Relaxed structures from a DFT study of interstitial Si in In3AlAs4 (P-43m)

They can include metastable forms and reference structures, such as a clean host or a free molecule. Learned potentials proposed many of the starting structures, and made any amorphous part.

A periodic cell (Al6As24In18Si, charge +3, net moment 1 μB), relaxed in DD-RSH-CAM:
49
Lattice="-5.9727 -5.9727 5.9727 -5.9727 5.9727 5.9727 -5.9727 0 -11.9455" pbc="T T T"
In -8.897 0.036 -8.79
As -10.47 -1.454 -7.35
As -7.321 1.481 -7.352
In -8.876 -3.002 -5.968
Al -5.924 -0.008 -5.957
Al -11.875 0.013 -5.946
In -8.882 3.006 -5.898
As -10.467 -4.57 -4.554
As -4.502 1.454 -4.567
As -13.295 4.602 -4.593
As -13.291 -1.387 -4.486
As -7.349 -1.43 -4.535
As -10.444 1.427 -4.546
In -2.92 -0.029 -3.154
In -11.889 -2.995 -2.984
In -8.904 -0.016 -2.982
In -14.861 0.039 -2.95
In -11.808 2.951 -2.944
As -10.459 -1.438 -1.452
As -7.351 1.436 -1.46
As -16.429 -1.384 -1.36
As -4.48 -1.428 -1.427
As -13.305 1.447 -1.426
As -10.463 4.571 -1.424
In -8.919 -2.994 -0.041
Si -17.785 0.021 0.02
Al -11.873 -0.007 -0.023
Al -6.022 0.003 0.009
Al -2.989 0.004 -0.007
In -8.914 2.971 -0.045
As -7.375 -1.469 1.426
As -13.282 -1.411 1.433
As -10.434 1.419 1.389
As -4.476 1.438 1.44
As -7.308 4.512 1.359
In -5.85 -2.931 2.938
In -8.911 -0.006 2.942
In -11.934 2.905 2.9
In -11.886 -2.991 2.98
In -14.855 -0.038 2.985
In -5.972 3.081 3.059
As -10.468 -1.405 4.502
As -13.324 1.434 4.532
As -7.301 1.367 4.493
As -7.313 -4.586 4.599
Al -11.886 0.011 5.93
In -8.89 2.826 5.935
In -8.897 -2.813 6.002
As -10.476 1.384 7.422

A periodic cell (Al6As24In18Si, charge +2), relaxed in DD-RSH-CAM:
49
Lattice="-5.9727 -5.9727 5.9727 -5.9727 5.9727 5.9727 -5.9727 0 -11.9455" pbc="T T T"
In -8.901 0.024 -9.012
As -10.514 -1.457 -7.401
As -7.425 1.392 -7.356
In -8.798 -3.011 -5.971
Al -5.962 -0.025 -5.953
In -8.962 2.978 -5.954
Al -11.948 5.875 -5.966
As -10.516 -4.555 -4.539
As -7.37 -1.426 -4.5
As -10.497 1.416 -4.532
As -4.551 1.419 -4.548
As -13.373 4.485 -4.537
In -3.042 -0.074 -3.048
In -8.952 -0.01 -2.979
In -11.916 2.965 -2.986
In -5.989 2.96 -2.997
In -11.941 -2.995 -2.831
As -13.322 1.369 -1.457
As -10.482 -1.416 -1.392
As -4.546 -1.437 -1.415
As -7.41 1.427 -1.434
As -10.532 4.528 -1.419
In -8.961 -3.026 0
Al -11.922 -0.016 0.032
Al -5.999 -0.016 -0.025
In -8.96 2.974 -0.001
As -13.372 -1.442 1.421
As -7.437 -1.42 1.395
As -10.51 1.431 1.436
As -7.388 4.524 1.422
As -4.603 1.375 1.461
In -5.975 -2.996 2.834
In -8.966 -0.009 2.977
In -11.929 2.962 3.003
In -6.002 2.97 2.995
In -14.874 -0.074 3.05
As -7.402 -4.557 4.544
As -10.548 -1.422 4.503
As -7.421 1.415 4.534
As -4.544 4.495 4.54
As -13.367 1.418 4.553
In -9.124 -3.015 5.969
Si -5.971 -3.019 5.97
Al -11.958 -0.027 5.959
Al -5.972 0.07 5.974
In -8.96 2.975 5.953
As -7.399 -1.464 7.396
As -10.491 1.385 7.362
In -9.011 0.017 9.007

A periodic cell (Al6As24In18Si, charge +1, net moment 1 μB), relaxed in DD-RSH-CAM:
49
Lattice="-5.9727 -5.9727 5.9727 -5.9727 5.9727 5.9727 -5.9727 0 -11.9455" pbc="T T T"
Al -6.024 -0.024 -11.891
As -10.522 -1.475 -7.394
As -7.431 1.399 -7.382
In -8.869 -2.999 -5.976
Al -11.932 0.021 -5.982
Al -5.972 -0.012 -5.981
In -8.962 2.986 -5.971
As -10.497 1.418 -4.555
As -4.549 1.425 -4.592
As -10.418 -4.585 -4.483
As -13.392 -1.401 -4.52
As -7.368 -1.43 -4.531
As -13.391 4.517 -4.525
In -3.063 -0.098 -3.104
In -8.937 -0.002 -3.01
In -11.924 2.968 -3.012
In -5.958 2.966 -3.013
In -15.002 0.031 -2.901
In -11.922 -3.007 -2.831
As -7.392 1.43 -1.46
As -10.469 -1.394 -1.405
As -4.54 -1.446 -1.426
As -13.328 1.402 -1.444
As -10.529 4.519 -1.428
In -8.939 -3 -0.012
Al -11.917 0.002 0.019
Al -5.984 -0.001 -0.035
In -8.95 2.966 -0.022
As -13.35 -1.447 1.408
As -7.404 -1.417 1.391
As -10.495 1.432 1.433
As -4.584 1.387 1.446
As -7.373 4.514 1.396
In -5.966 -2.986 2.895
In -8.934 0 2.965
In -2.997 -0.016 2.985
In -11.928 2.97 2.986
In -5.975 2.982 2.99
In -14.828 -0.095 3.074
As -7.452 -4.586 4.434
As -10.528 -1.404 4.493
As -7.389 1.418 4.528
As -13.339 1.424 4.562
As -4.582 4.533 4.58
In -9.11 -3.023 5.951
Al -11.925 -0.009 5.97
In -8.935 2.974 5.95
Si -6.236 -3.268 6.229
As -10.482 1.413 7.38

A periodic cell (Al6As24In18Si), relaxed in DD-RSH-CAM:
49
Lattice="-5.9727 -5.9727 5.9727 -5.9727 5.9727 5.9727 -5.9727 0 -11.9455" pbc="T T T"
As -7.393 1.123 -7.427
In -8.774 2.967 -6.08
Al -5.927 -0.12 -5.919
In -9.061 -2.997 -5.837
As -10.428 1.531 -4.598
As -10.509 -4.824 -4.528
As -7.44 -1.436 -4.483
As -4.579 1.42 -4.53
Si -12.622 -4.185 -3.626
In -11.953 -1.878 -3.036
In -3.015 -0.022 -2.992
In -8.853 0.176 -2.991
In -11.954 2.989 -3.001
In -5.993 -2.944 -2.918
As -4.538 -1.427 -1.392
As -13.412 1.511 -1.355
As -7.291 1.52 -1.418
As -10.487 4.446 -1.385
As -10.334 -1.116 -1.238
In -8.978 -3.05 -0.01
Al -5.983 -0.012 -0.002
Al -11.942 0.156 0.117
In -8.909 2.937 0.059
As -13.266 -1.456 1.43
As -7.504 -1.382 1.402
As -1.448 -1.438 1.435
As -4.538 1.344 1.439
As -7.397 4.619 1.37
As -10.497 1.494 1.554
In -5.936 3.044 2.82
In -6.113 -2.943 2.951
In -3.165 -0.211 3.048
In -14.865 -0.147 3.05
In -11.772 -2.874 3.076
In -9.014 -0.041 3.097
As -7.375 1.559 4.388
As -7.335 -4.651 4.491
As -13.364 1.399 4.536
As -4.455 4.443 4.453
As -4.716 -1.527 4.662
As -10.296 -1.567 4.782
Al -11.866 -0.021 5.918
Al -5.943 0.246 5.855
Al -5.92 5.809 5.878
In -8.924 2.959 5.955
In -8.499 -3.28 6.392
As -7.623 -0.873 7.172
As -10.609 1.545 7.375
In -9.108 0.221 9.027

A periodic cell (Al6As24In18Si, charge -2), relaxed in DD-RSH-CAM:
49
Lattice="-5.9727 -5.9727 5.9727 -5.9727 5.9727 5.9727 -5.9727 0 -11.9455" pbc="T T T"
As -7.406 1.521 -7.541
In -9.18 -2.744 -6.161
Al -6.002 0.089 -6.087
In -8.981 2.951 -6.007
Si -10.806 -4.2 -4.878
As -7.491 -1.28 -4.727
As -4.507 1.39 -4.65
As -10.598 1.436 -4.615
As -9.187 -4.058 -3.207
In -6.471 -3.188 -3.168
In -12.083 -2.803 -3.183
In -5.947 2.906 -3.078
In -12.011 2.984 -3.056
In -3.068 -0.078 -3.007
In -9.036 0.013 -3.043
In -14.923 0.105 -2.85
As -4.792 -1.518 -1.62
As -10.688 -1.308 -1.488
As -7.462 1.442 -1.485
As -10.575 4.471 -1.418
As -13.42 1.58 -1.348
In -9.111 -3.157 -0.41
Al -6.041 -0.038 -0.087
Al -12.007 0.087 0.015
In -9.052 2.905 0.031
As -7.595 -1.481 1.201
As -4.592 1.445 1.296
As -13.361 -1.484 1.388
As -7.435 4.46 1.444
As -10.612 1.414 1.503
In -6.143 -2.927 2.845
In -8.987 -0.061 2.926
In -2.997 0.088 2.854
In -5.989 2.92 2.955
In -14.448 -0.38 3.495
As -4.722 -1.232 4.293
As -7.409 -4.608 4.455
As -10.51 -1.505 4.497
As -7.521 1.469 4.486
As -4.559 4.502 4.499
As -13.003 1.272 4.944
In -8.927 -3.026 5.881
Al -6.088 0.061 5.888
In -9.136 3.035 5.86
Al -5.974 5.932 5.941
Al -11.696 -0.182 6.228
As -7.612 -1.252 7.309
As -7.484 4.517 7.309
As -10.458 1.486 7.527

A periodic cell (Al6As24In18Si, charge -1, net moment 1 μB), relaxed in DD-RSH-CAM:
49
Lattice="-5.9727 -5.9727 5.9727 -5.9727 5.9727 5.9727 -5.9727 0 -11.9455" pbc="T T T"
As -7.371 1.162 -7.424
In -8.792 2.968 -6.065
Al -5.922 -0.104 -5.908
In -9.223 -2.95 -5.687
As -10.426 1.508 -4.571
As -10.552 -4.969 -4.529
As -7.449 -1.408 -4.477
As -4.574 1.438 -4.519
Si -12.493 -4.041 -3.524
In -11.621 -1.698 -3.524
In -3.019 -0.017 -2.983
In -11.971 2.968 -2.979
In -6.002 -2.938 -2.937
In -14.979 0.188 -2.884
In -8.857 0.157 -2.913
As -4.548 -1.434 -1.391
As -7.273 1.544 -1.4
As -10.496 4.439 -1.369
As -10.447 -1.135 -1.266
As -13.471 1.593 -1.273
In -9.026 -2.998 -0.036
Al -5.994 -0.019 0.002
Al -11.974 0.17 0.097
In -8.921 2.929 0.079
As -13.264 -1.461 1.424
As -7.529 -1.371 1.408
As -4.542 1.321 1.437
As -7.405 4.634 1.359
As -10.508 1.478 1.561
In -5.941 3.042 2.791
In -6.112 -2.939 2.936
In -3.111 -0.202 3.041
In -11.76 -2.841 3.087
In -14.849 -0.181 3.071
In -9.025 -0.031 3.134
As -7.359 1.572 4.39
As -4.438 4.418 4.418
As -7.323 -4.663 4.49
As -13.389 1.429 4.54
As -4.702 -1.507 4.622
As -10.292 -1.57 4.816
Al -5.943 5.726 5.831
Al -11.869 -0.003 5.903
Al -5.952 0.207 5.878
In -8.964 2.917 5.958
In -8.359 -3.434 6.557
As -7.793 -0.869 7.014
As -10.601 1.498 7.423
As -7.436 4.487 7.389

A periodic cell (Al6As24In18Si, charge +3, atomic moments summing to 0.5 μB), relaxed in r2SCAN+rVV10:
49
Lattice="-5.9727 -5.9727 5.9727 -5.9727 5.9727 5.9727 -5.9727 0 -11.9455" pbc="T T T"
In -8.994 0.116 -8.916
As -10.497 -1.395 -7.419
As -7.352 1.45 -7.415
Si -11.945 -5.825 -5.962
In -8.956 -2.926 -5.983
Al -5.946 0.061 -5.916
In -8.774 3.055 -5.939
As -10.537 -4.498 -4.567
As -7.412 -1.381 -4.553
As -13.384 -1.404 -4.516
As -10.516 1.499 -4.545
As -4.515 1.498 -4.51
In -11.944 -2.928 -2.975
In -5.997 -2.941 -3.002
In -2.975 0.043 -2.978
In -14.886 0.116 -3.027
In -8.899 -0.001 -2.925
In -11.913 3.062 -2.814
As -4.594 -1.337 -1.474
As -16.533 -1.35 -1.366
As -10.519 -1.384 -1.43
As -13.388 1.464 -1.395
As -7.398 1.493 -1.422
As -10.475 4.645 -1.378
In -8.959 -2.937 0.001
Al -6.007 0.04 -0.005
Al -11.913 0.051 0.015
In -8.957 3.016 -0.002
As -7.398 -1.392 1.441
As -1.38 -1.36 1.376
As -10.52 1.502 1.427
As -4.527 1.458 1.399
As -7.437 4.639 1.38
As -13.315 -1.343 1.485
In -6 3.061 2.816
In -9.033 -0.018 2.914
In -11.916 -2.949 3.017
In -5.967 -2.926 2.991
In -14.928 0.04 2.983
As -13.395 1.501 4.522
As -7.402 1.492 4.549
As -7.373 -4.498 4.576
As -10.5 -1.383 4.569
Al -11.965 0.062 5.927
In -9.144 3.046 5.943
In -8.957 -2.93 5.991
Al -5.979 -0.032 5.972
Al -5.973 2.982 5.966
As -10.565 1.453 7.425

A periodic cell (Al6As24In18Si, charge +1, atomic moments summing to 0.4 μB), relaxed in r2SCAN+rVV10:
49
Lattice="-5.9727 -5.9727 5.9727 -5.9727 5.9727 5.9727 -5.9727 0 -11.9455" pbc="T T T"
As -7.444 1.413 -7.376
Si -11.673 -3.274 -6.235
Al -5.992 -0.01 -5.971
In -8.808 -3.018 -5.947
In -8.981 2.981 -5.943
As -4.582 1.424 -4.559
As -7.385 -1.408 -4.49
As -10.525 1.42 -4.529
As -10.464 -4.589 -4.422
In -3.095 -0.097 -3.073
In -14.911 -0.033 -2.99
In -8.982 -0.002 -2.969
In -11.942 2.982 -2.995
In -5.992 2.971 -2.983
In -11.96 -2.988 -2.884
As -4.568 -1.452 -1.411
As -10.513 -1.416 -1.396
As -13.343 1.396 -1.449
As -7.424 1.431 -1.432
As -10.542 4.512 -1.398
In -8.984 -2.999 0.016
Al -11.936 0.003 0.027
Al -6 -0.001 -0.019
In -8.97 2.96 0.025
As -13.373 -1.441 1.43
As -7.448 -1.398 1.408
As -4.595 1.407 1.445
As -7.395 4.52 1.424
As -10.526 1.425 1.46
In -5.991 -3.01 2.828
In -2.915 0.035 2.894
In -8.981 -0.004 3.012
In -11.959 2.959 3.016
In -5.997 2.976 3.009
In -14.852 -0.099 3.109
As -7.508 -4.587 4.48
As -10.552 -1.427 4.531
As -4.524 -1.392 4.515
As -7.423 1.425 4.548
As -4.524 4.517 4.525
As -13.373 1.429 4.596
In -9.059 -2.998 5.977
Al -11.947 -0.009 5.983
Al -5.987 0.027 5.979
In -8.956 2.982 5.972
As -7.391 -1.48 7.389
As -10.482 1.396 7.387
As -7.364 4.536 7.363
Al -11.89 -0.024 11.888

A periodic cell (Al6As24In18Si, charge +1, atomic moments summing to 0.4 μB), relaxed in r2SCAN+rVV10:
49
Lattice="-5.9727 -5.9727 5.9727 -5.9727 5.9727 5.9727 -5.9727 0 -11.9455" pbc="T T T"
Si -6.232 0.27 -9.237
As -7.415 1.461 -7.367
In -8.825 -2.895 -6.043
Al -5.92 0.018 -5.956
In -9.036 3.072 -5.952
As -10.406 -4.472 -4.578
As -10.474 1.371 -4.58
As -7.337 -1.395 -4.53
As -4.509 1.431 -4.525
In -11.923 -2.824 -3.008
In -8.908 0.006 -2.982
In -2.977 -0.036 -3.001
In -11.927 2.875 -3.005
In -5.949 2.961 -2.978
As -10.526 4.541 -1.492
As -10.464 -1.396 -1.403
As -4.542 -1.44 -1.44
As -13.369 1.365 -1.433
As -7.388 1.436 -1.429
In -8.941 -3.007 0.008
Al -11.921 -0.007 0.02
Al -5.981 -0.016 -0.021
In -8.978 2.971 -0.031
As -13.335 -1.466 1.421
As -7.396 -1.441 1.411
As -10.494 1.422 1.44
As -4.582 1.467 1.378
As -7.429 4.51 1.404
In -3.14 -0.003 2.949
In -6.003 -3.002 2.96
In -14.833 -0.001 2.99
In -8.952 -0.037 2.965
In -11.92 2.969 2.98
In -5.991 3.003 2.968
As -7.436 -4.531 4.519
As -4.586 -1.466 4.548
As -10.523 -1.426 4.535
As -7.386 1.406 4.494
As -4.603 4.582 4.543
As -13.341 1.443 4.563
In -8.965 -2.978 5.944
In -9.039 2.869 5.886
Al -6.035 -5.913 5.961
Al -11.963 -0.026 5.976
Al -5.981 0.009 5.962
As -7.439 -1.394 7.372
As -10.558 1.399 7.405
As -7.456 4.424 7.373
In -8.992 -0.005 8.955
